Relaxed crystal structures

FeVO4 (P2/c), relaxed in r2SCAN+rVV10:
{"group": "P2/c", "cell": {"a": 4.471, "b": 5.488, "c": 4.771, "beta": 90.39}, "sites": [["Fe", "2f", 0.5, 0.6819, 0.25], ["V", "2e", 0, 0.1814, 0.25], ["O", "4g", 0.2222, 0.8879, 0.4341], ["O", "4g", 0.2583, 0.3767, 0.4047]]}

NiVO3 (P-1), relaxed in r2SCAN+rVV10:
{"group": "P-1", "cell": {"a": 5.345, "b": 5.316, "c": 5.464, "alpha": 53.69, "beta": 55.07, "gamma": 55.14}, "sites": [["Ni", "2i", 0.3488, 0.3516, 0.3466], ["V", "2i", 0.1619, 0.1383, 0.1396], ["O", "2i", 0.5642, 0.9337, 0.2404], ["O", "2i", 0.2315, 0.5541, 0.957], ["O", "2i", 0.9412, 0.2264, 0.5714]]}

Ni3V2O8 (R-3m), relaxed in r2SCAN+rVV10:
{"group": "R-3m", "cell": {"a": 5.817, "c": 13.84}, "sites": [["Ni", "9e", 0.5, 0, 0], ["V", "6c", 0, 0, 0.1225], ["O", "6c", 0, 0, 0.253], ["O", "18h", 0.1591, 0.8409, 0.0804]]}

Ni5V2O10 (C2/m), relaxed in r2SCAN+rVV10:
{"group": "C2/m", "cell": {"a": 4.987, "b": 14.593, "c": 4.793, "beta": 108.55}, "sites": [["Ni", "2c", 0, 0, 0.5], ["Ni", "4h", 0, 0.2066, 0.5], ["Ni", "4h", 0, 0.4071, 0.5], ["V", "4g", 0, 0.1156, 0], ["O", "4i", 0.2313, 0, 0.2303], ["O", "8j", 0.2488, 0.1899, 0.2499], ["O", "8j", 0.2866, 0.3978, 0.2506]]}
